Relaxed point defects in YSrPd2 (P4/mmm)

Each is one defect in a periodic cell, named by the atoms that it adds and removes. Nearby atoms may have rearranged, and its site needn't be the most stable one. Unless it was free, the lattice is the bulk crystal's, which may come from another functional.

One interstitial H atom (HPd4Sr2Y2), relaxed in LDA with the lattice free:
9
Lattice="-3.5466 -3.5466 0 -7.0931 0 0 17.7328 0 -7.0029" pbc="T T T"
Y 7.082 -3.495 -6.941
Y 10.629 -3.495 -6.941
Pd 5.309 -1.722 -5.537
Pd 8.855 -1.722 -5.373
Sr -0.011 -3.495 -3.44
Sr 3.536 -3.495 -3.44
H 1.762 -1.722 -3.438
Pd 1.762 -1.722 -1.507
Pd -1.784 -1.722 -1.343
